Relaxed crystal structures

Zn2GeO4 (R-3), relaxed in r2SCANh:
{"group": "R-3", "cell": {"a": 14.218, "c": 9.497}, "sites": [["Zn", "18f", 0.0214, 0.2116, 0.0843], ["Zn", "18f", 0.0241, 0.2152, 0.4171], ["Ge", "18f", 0.0196, 0.2142, 0.7499], ["O", "18f", 0.0028, 0.3277, 0.7488], ["O", "18f", 0.084, 0.2087, 0.9034], ["O", "18f", 0.0875, 0.2106, 0.5979], ["O", "18f", 0.1016, 0.214, 0.2502]]}

Zn12ZrGe5O24 (P1), relaxed in r2SCANh:
{"group": "P1", "cell": {"a": 8.773, "b": 8.905, "c": 8.842, "alpha": 108.24, "beta": 106.83, "gamma": 108.19}, "sites": [["Zn", "1a", 0.1057, 0.2745, 0.8727], ["Zn", "1a", 0.8852, 0.715, 0.1292], ["Zn", "1a", 0.8682, 0.1046, 0.2595], ["Zn", "1a", 0.1316, 0.8855, 0.7319], ["Zn", "1a", 0.2696, 0.8615, 0.1042], ["Zn", "1a", 0.7181, 0.1202, 0.8888], ["Zn", "1a", 0.436, 0.5941, 0.19], ["Zn", "1a", 0.5493, 0.3819, 0.7962], ["Zn", "1a", 0.1957, 0.4312, 0.6038], ["Zn", "1a", 0.7957, 0.5425, 0.3877], ["Zn", "1a", 0.5908, 0.1997, 0.4344], ["Zn", "1a", 0.3868, 0.7883, 0.5565], ["Zr", "1a", 0.7779, 0.9402, 0.5188], ["Ge", "1a", 0.2177, 0.044, 0.4662], ["Ge", "1a", 0.532, 0.7601, 0.9383], ["Ge", "1a", 0.4581, 0.2217, 0.0526], ["Ge", "1a", 0.9359, 0.5286, 0.7665], ["Ge", "1a", 0.0563, 0.4589, 0.2265], ["O", "1a", 0.7419, 0.0879, 0.4028], ["O", "1a", 0.2434, 0.9148, 0.5756], ["O", "1a", 0.4184, 0.7439, 0.0705], ["O", "1a", 0.5753, 0.243, 0.925], ["O", "1a", 0.0656, 0.4147, 0.7484], ["O", "1a", 0.9276, 0.5717, 0.2478], ["O", "1a", 1.0129, 0.0335, 0.7082], ["O", "1a", -0.0093, 0.9585, 0.323], ["O", "1a", 0.6946, 0.9743, 0.016], ["O", "1a", 0.309, 0.0018, 0.9737], ["O", "1a", 0.0195, 0.6875, 0.9844], ["O", "1a", 0.967, 0.2988, 0.0094], ["O", "1a", 0.6774, 0.6898, 0.358], ["O", "1a", 0.3048, 0.2678, 0.6124], ["O", "1a", 0.3823, 0.6745, 0.717], ["O", "1a", 0.6028, 0.3069, 0.2736], ["O", "1a", 0.7116, 0.3804, 0.6811], ["O", "1a", 0.279, 0.6091, 0.3096], ["O", "1a", 0.3455, 0.3506, 0.0317], ["O", "1a", 0.6428, 0.6285, 0.9585], ["O", "1a", 0.0417, 0.3458, 0.357], ["O", "1a", 0.958, 0.6408, 0.6356], ["O", "1a", 0.3437, 0.03, 0.3442], ["O", "1a", 0.6292, 0.9572, 0.6463]]}

Zn12TiGe5O24 (P1), relaxed in r2SCANh:
{"group": "P1", "cell": {"a": 8.81, "b": 8.827, "c": 8.811, "alpha": 107.77, "beta": 107.69, "gamma": 107.96}, "sites": [["Zn", "1a", 0.1057, 0.2745, 0.8727], ["Zn", "1a", 0.8939, 0.7235, 0.1253], ["Zn", "1a", 0.8723, 0.1051, 0.2708], ["Zn", "1a", 0.1294, 0.893, 0.7269], ["Zn", "1a", 0.2753, 0.8693, 0.1049], ["Zn", "1a", 0.7228, 0.1263, 0.8942], ["Zn", "1a", 0.4403, 0.6034, 0.1992], ["Zn", "1a", 0.5579, 0.39, 0.7953], ["Zn", "1a", 0.2009, 0.4378, 0.6062], ["Zn", "1a", 0.7985, 0.5542, 0.3884], ["Zn", "1a", 0.6062, 0.2018, 0.4381], ["Zn", "1a", 0.3886, 0.7952, 0.5581], ["Ti", "1a", 0.7698, 0.9419, 0.5334], ["Ge", "1a", 0.229, 0.0528, 0.4624], ["Ge", "1a", 0.5352, 0.7664, 0.9426], ["Ge", "1a", 0.4632, 0.2283, 0.0535], ["Ge", "1a", 0.9441, 0.534, 0.7671], ["Ge", "1a", 0.0559, 0.4628, 0.2286], ["O", "1a", 0.7509, 0.077, 0.4172], ["O", "1a", 0.2462, 0.9234, 0.5763], ["O", "1a", 0.4214, 0.7482, 0.0725], ["O", "1a", 0.5777, 0.2481, 0.9246], ["O", "1a", 0.0731, 0.4196, 0.7503], ["O", "1a", 0.9274, 0.5773, 0.2462], ["O", "1a", 0.995, 0.03, 0.6991], ["O", "1a", 0.0102, 0.9694, 0.3049], ["O", "1a", 0.6944, 0.984, 0.0253], ["O", "1a", 0.3082, 0.0091, 0.9716], ["O", "1a", 0.0276, 0.6931, 0.9849], ["O", "1a", 0.9704, 0.303, 0.011], ["O", "1a", 0.6831, 0.711, 0.3791], ["O", "1a", 0.3137, 0.2762, 0.6102], ["O", "1a", 0.386, 0.682, 0.7197], ["O", "1a", 0.612, 0.312, 0.2758], ["O", "1a", 0.7204, 0.3856, 0.6829], ["O", "1a", 0.2794, 0.6116, 0.3132], ["O", "1a", 0.3498, 0.3587, 0.0349], ["O", "1a", 0.6481, 0.6352, 0.961], ["O", "1a", 0.0371, 0.3505, 0.3607], ["O", "1a", 0.9641, 0.6463, 0.635], ["O", "1a", 0.3611, 0.034, 0.3498], ["O", "1a", 0.6338, 0.9613, 0.6498]]}

Zn12Ge5O21(SO3) (P1), relaxed in r2SCANh:
{"group": "P1", "cell": {"a": 8.533, "b": 8.815, "c": 8.708, "alpha": 108.52, "beta": 107.37, "gamma": 105.15}, "sites": [["Zn", "1a", 0.1057, 0.2745, 0.8727], ["Zn", "1a", 0.9023, 0.7136, 0.1384], ["Zn", "1a", 0.8898, 0.0949, 0.2666], ["Zn", "1a", 0.1505, 0.8615, 0.7075], ["Zn", "1a", 0.2732, 0.8595, 0.1017], ["Zn", "1a", 0.7321, 0.0989, 0.8862], ["Zn", "1a", 0.423, 0.5797, 0.1881], ["Zn", "1a", 0.5653, 0.3749, 0.8015], ["Zn", "1a", 0.2154, 0.4292, 0.6038], ["Zn", "1a", 0.7509, 0.542, 0.3957], ["Zn", "1a", 0.6139, 0.2002, 0.4434], ["Zn", "1a", 0.4335, 0.736, 0.5251], ["S", "1a", 0.8038, 0.9525, 0.5331], ["Ge", "1a", 0.2495, 0.0364, 0.469], ["Ge", "1a", 0.5437, 0.7517, 0.941], ["Ge", "1a", 0.4629, 0.2031, 0.044], ["Ge", "1a", 0.9485, 0.5368, 0.7664], ["Ge", "1a", 0.0328, 0.4494, 0.2254], ["O", "1a", 0.7985, 0.0909, 0.459], ["O", "1a", 0.2839, 0.9037, 0.5753], ["O", "1a", 0.4375, 0.7459, 0.0829], ["O", "1a", 0.5733, 0.2128, 0.9058], ["O", "1a", 0.0931, 0.4287, 0.7598], ["O", "1a", 0.8867, 0.5536, 0.2466], ["O", "1a", 0.9925, 0.0293, 0.6846], ["O", "1a", 0.0267, 0.9559, 0.3132], ["O", "1a", 0.7077, 0.9613, 0.0215], ["O", "1a", 0.3024, -0.0076, 0.9605], ["O", "1a", 0.0272, 0.6939, 0.9834], ["O", "1a", 0.9621, 0.2891, 0.0087], ["O", "1a", 0.569, 0.6165, 0.4187], ["O", "1a", 0.3206, 0.2568, 0.6129], ["O", "1a", 0.3972, 0.6715, 0.7164], ["O", "1a", 0.622, 0.2768, 0.2607], ["O", "1a", 0.7294, 0.3855, 0.6817], ["O", "1a", 0.2358, 0.606, 0.2788], ["O", "1a", 0.35, 0.3397, 0.0212], ["O", "1a", 0.6561, 0.616, 0.9639], ["O", "1a", 0.043, 0.3359, 0.3595], ["O", "1a", 0.9617, 0.6423, 0.6279], ["O", "1a", 0.3792, 0.028, 0.3468], ["O", "1a", 0.681, 0.9701, 0.6316]]}

Zn12Ge5O20(CO4) (P1), relaxed in r2SCANh:
{"group": "P1", "cell": {"a": 8.672, "b": 8.716, "c": 8.678, "alpha": 108.35, "beta": 107.55, "gamma": 107.49}, "sites": [["Zn", "1a", 0.1057, 0.2745, 0.8727], ["Zn", "1a", 0.9005, 0.7327, 0.1468], ["Zn", "1a", 0.8769, 0.1074, 0.3047], ["Zn", "1a", 0.1126, 0.9047, 0.7281], ["Zn", "1a", 0.274, 0.888, 0.1151], ["Zn", "1a", 0.7382, 0.1271, 0.9002], ["Zn", "1a", 0.4543, 0.6342, 0.2238], ["Zn", "1a", 0.5667, 0.398, 0.8188], ["Zn", "1a", 0.2163, 0.4582, 0.62], ["Zn", "1a", 0.7912, 0.5788, 0.4132], ["Zn", "1a", 0.6232, 0.1991, 0.4604], ["Zn", "1a", 0.4114, 0.8164, 0.5695], ["C", "1a", 0.771, 0.9539, 0.552], ["Ge", "1a", 0.2411, 0.0656, 0.4814], ["Ge", "1a", 0.5453, 0.7817, 0.9592], ["Ge", "1a", 0.4677, 0.2418, 0.0705], ["Ge", "1a", 0.9509, 0.5424, 0.7845], ["Ge", "1a", 0.0563, 0.4695, 0.2453], ["O", "1a", 0.7585, 0.0552, 0.4549], ["O", "1a", 0.2571, 0.937, 0.5987], ["O", "1a", 0.4251, 0.7683, 0.0861], ["O", "1a", 0.5846, 0.2458, 0.9382], ["O", "1a", 0.0825, 0.4292, 0.7597], ["O", "1a", 0.9235, 0.5838, 0.2668], ["O", "1a", 0.9496, 0.0202, 0.6766], ["O", "1a", 0.0261, 0.9825, 0.3149], ["O", "1a", 0.7078, 1.0012, 0.0492], ["O", "1a", 0.2903, 0.0295, 0.9817], ["O", "1a", 0.0343, 0.6999, 1.006], ["O", "1a", 0.9798, 0.3143, 0.0231], ["O", "1a", 0.7028, 0.7711, 0.4301], ["O", "1a", 0.3224, 0.29, 0.6319], ["O", "1a", 0.4046, 0.7008, 0.7315], ["O", "1a", 0.6135, 0.3245, 0.2995], ["O", "1a", 0.7275, 0.3908, 0.7018], ["O", "1a", 0.2822, 0.6185, 0.3295], ["O", "1a", 0.3618, 0.3822, 0.0474], ["O", "1a", 0.6534, 0.6451, 0.9845], ["O", "1a", 0.036, 0.3538, 0.3761], ["O", "1a", 0.9647, 0.658, 0.6535], ["O", "1a", 0.3756, 0.039, 0.3702], ["O", "1a", 0.6643, 0.9706, 0.6463]]}

Zn12HfGe5O24 (P1), relaxed in r2SCANh:
{"group": "P1", "cell": {"a": 8.777, "b": 8.897, "c": 8.842, "alpha": 108.2, "beta": 106.94, "gamma": 108.14}, "sites": [["Zn", "1a", 0.1057, 0.2745, 0.8727], ["Zn", "1a", 0.8859, 0.7157, 0.1287], ["Zn", "1a", 0.8683, 0.1043, 0.2608], ["Zn", "1a", 0.1313, 0.8862, 0.7313], ["Zn", "1a", 0.27, 0.8622, 0.1043], ["Zn", "1a", 0.7185, 0.1205, 0.8898], ["Zn", "1a", 0.4363, 0.5947, 0.1909], ["Zn", "1a", 0.55, 0.3824, 0.796], ["Zn", "1a", 0.1958, 0.4314, 0.604], ["Zn", "1a", 0.796, 0.5435, 0.3876], ["Zn", "1a", 0.5922, 0.1999, 0.4345], ["Zn", "1a", 0.3864, 0.7881, 0.5567], ["Hf", "1a", 0.7763, 0.94, 0.5209], ["Ge", "1a", 0.2187, 0.0446, 0.4658], ["Ge", "1a", 0.532, 0.7604, 0.9388], ["Ge", "1a", 0.4585, 0.2221, 0.0525], ["Ge", "1a", 0.9365, 0.5292, 0.7665], ["Ge", "1a", 0.0561, 0.4588, 0.2266], ["O", "1a", 0.7429, 0.0868, 0.4046], ["O", "1a", 0.2437, 0.9155, 0.5757], ["O", "1a", 0.4184, 0.744, 0.0707], ["O", "1a", 0.5753, 0.2431, 0.9247], ["O", "1a", 0.0664, 0.4154, 0.7489], ["O", "1a", 0.9274, 0.5718, 0.2473], ["O", "1a", 1.0113, 0.0332, 0.707], ["O", "1a", -0.0075, 0.9591, 0.3212], ["O", "1a", 0.6943, 0.9749, 0.0171], ["O", "1a", 0.3088, 0.0023, 0.9734], ["O", "1a", 0.02, 0.6881, 0.9844], ["O", "1a", 0.9672, 0.2987, 0.0095], ["O", "1a", 0.6778, 0.6918, 0.3602], ["O", "1a", 0.3055, 0.2683, 0.6122], ["O", "1a", 0.3823, 0.6748, 0.7174], ["O", "1a", 0.6039, 0.3072, 0.2735], ["O", "1a", 0.7123, 0.3809, 0.6812], ["O", "1a", 0.2789, 0.6088, 0.31], ["O", "1a", 0.3459, 0.3512, 0.0319], ["O", "1a", 0.6431, 0.6288, 0.9588], ["O", "1a", 0.041, 0.3459, 0.3574], ["O", "1a", 0.9584, 0.6413, 0.6355], ["O", "1a", 0.3454, 0.0303, 0.3448], ["O", "1a", 0.6293, 0.9566, 0.6471]]}

Zn12Ge5SiO24 (P1), relaxed in r2SCANh:
{"group": "P1", "cell": {"a": 8.765, "b": 8.767, "c": 8.765, "alpha": 107.95, "beta": 107.82, "gamma": 107.68}, "sites": [["Zn", "1a", 0.1057, 0.2745, 0.8727], ["Zn", "1a", 0.897, 0.7298, 0.1323], ["Zn", "1a", 0.8724, 0.108, 0.2843], ["Zn", "1a", 0.1232, 0.8997, 0.7268], ["Zn", "1a", 0.2752, 0.8776, 0.1088], ["Zn", "1a", 0.7284, 0.1277, 0.8962], ["Zn", "1a", 0.4456, 0.6153, 0.2096], ["Zn", "1a", 0.5618, 0.3952, 0.8032], ["Zn", "1a", 0.2058, 0.4475, 0.6118], ["Zn", "1a", 0.7961, 0.5664, 0.3969], ["Zn", "1a", 0.6134, 0.2025, 0.4455], ["Zn", "1a", 0.3969, 0.8053, 0.5634], ["Si", "1a", 0.7687, 0.9479, 0.5415], ["Ge", "1a", 0.2339, 0.0603, 0.4687], ["Ge", "1a", 0.5379, 0.7738, 0.9496], ["Ge", "1a", 0.4659, 0.2344, 0.0591], ["Ge", "1a", 0.9468, 0.5389, 0.7731], ["Ge", "1a", 0.0556, 0.4669, 0.2348], ["O", "1a", 0.7536, 0.0678, 0.4325], ["O", "1a", 0.2507, 0.9316, 0.5847], ["O", "1a", 0.4226, 0.7562, 0.0785], ["O", "1a", 0.5806, 0.2491, 0.9289], ["O", "1a", 0.0765, 0.4242, 0.7542], ["O", "1a", 0.9258, 0.5821, 0.253], ["O", "1a", 0.9745, 0.026, 0.6886], ["O", "1a", 0.0168, 0.9773, 0.3072], ["O", "1a", 0.6969, 0.993, 0.0352], ["O", "1a", 0.3023, 0.0175, 0.9746], ["O", "1a", 0.0301, 0.6978, 0.9921], ["O", "1a", 0.974, 0.3081, 0.0156], ["O", "1a", 0.6912, 0.7381, 0.4019], ["O", "1a", 0.3174, 0.2842, 0.6179], ["O", "1a", 0.3915, 0.6914, 0.725], ["O", "1a", 0.6142, 0.3186, 0.2842], ["O", "1a", 0.7232, 0.3894, 0.6893], ["O", "1a", 0.2802, 0.6154, 0.3199], ["O", "1a", 0.3544, 0.3685, 0.0394], ["O", "1a", 0.6502, 0.641, 0.9697], ["O", "1a", 0.0351, 0.3539, 0.3668], ["O", "1a", 0.9647, 0.6523, 0.6413], ["O", "1a", 0.3673, 0.0386, 0.3575], ["O", "1a", 0.6458, 0.965, 0.6483]]}

Zn12SnGe5O24 (P1), relaxed in r2SCANh:
{"group": "P1", "cell": {"a": 8.819, "b": 8.865, "c": 8.843, "alpha": 107.84, "beta": 107.39, "gamma": 108.13}, "sites": [["Zn", "1a", 0.1057, 0.2745, 0.8727], ["Zn", "1a", 0.8886, 0.7177, 0.1227], ["Zn", "1a", 0.8715, 0.1039, 0.2588], ["Zn", "1a", 0.1324, 0.8863, 0.7266], ["Zn", "1a", 0.2724, 0.8636, 0.1016], ["Zn", "1a", 0.7195, 0.1242, 0.889], ["Zn", "1a", 0.4357, 0.5962, 0.1903], ["Zn", "1a", 0.5523, 0.3847, 0.792], ["Zn", "1a", 0.1964, 0.4321, 0.6024], ["Zn", "1a", 0.7989, 0.5455, 0.3852], ["Zn", "1a", 0.5967, 0.2001, 0.4339], ["Zn", "1a", 0.3855, 0.7893, 0.5537], ["Sn", "1a", 0.7737, 0.9405, 0.5226], ["Ge", "1a", 0.2224, 0.0466, 0.4602], ["Ge", "1a", 0.5326, 0.7621, 0.937], ["Ge", "1a", 0.4606, 0.2237, 0.0506], ["Ge", "1a", 0.9392, 0.5293, 0.764], ["Ge", "1a", 0.0559, 0.4609, 0.2247], ["O", "1a", 0.7461, 0.0851, 0.4021], ["O", "1a", 0.2427, 0.9166, 0.5713], ["O", "1a", 0.4198, 0.7447, 0.0684], ["O", "1a", 0.5759, 0.246, 0.9229], ["O", "1a", 0.0674, 0.4143, 0.7462], ["O", "1a", 0.9273, 0.5738, 0.2437], ["O", "1a", 1.008, 0.0313, 0.7068], ["O", "1a", -0.0001, 0.9622, 0.3093], ["O", "1a", 0.6935, 0.9776, 0.0159], ["O", "1a", 0.3097, 0.0036, 0.9697], ["O", "1a", 0.0233, 0.6884, 0.9815], ["O", "1a", 0.9679, 0.3008, 0.008], ["O", "1a", 0.6775, 0.6935, 0.3628], ["O", "1a", 0.3082, 0.2701, 0.6072], ["O", "1a", 0.3818, 0.6763, 0.7155], ["O", "1a", 0.6075, 0.3079, 0.2717], ["O", "1a", 0.7152, 0.3821, 0.6795], ["O", "1a", 0.2784, 0.6101, 0.3075], ["O", "1a", 0.3468, 0.3524, 0.0313], ["O", "1a", 0.6445, 0.6307, 0.9557], ["O", "1a", 0.0398, 0.3482, 0.3561], ["O", "1a", 0.9608, 0.6415, 0.6326], ["O", "1a", 0.3509, 0.0311, 0.3428], ["O", "1a", 0.6256, 0.9625, 0.6454]]}
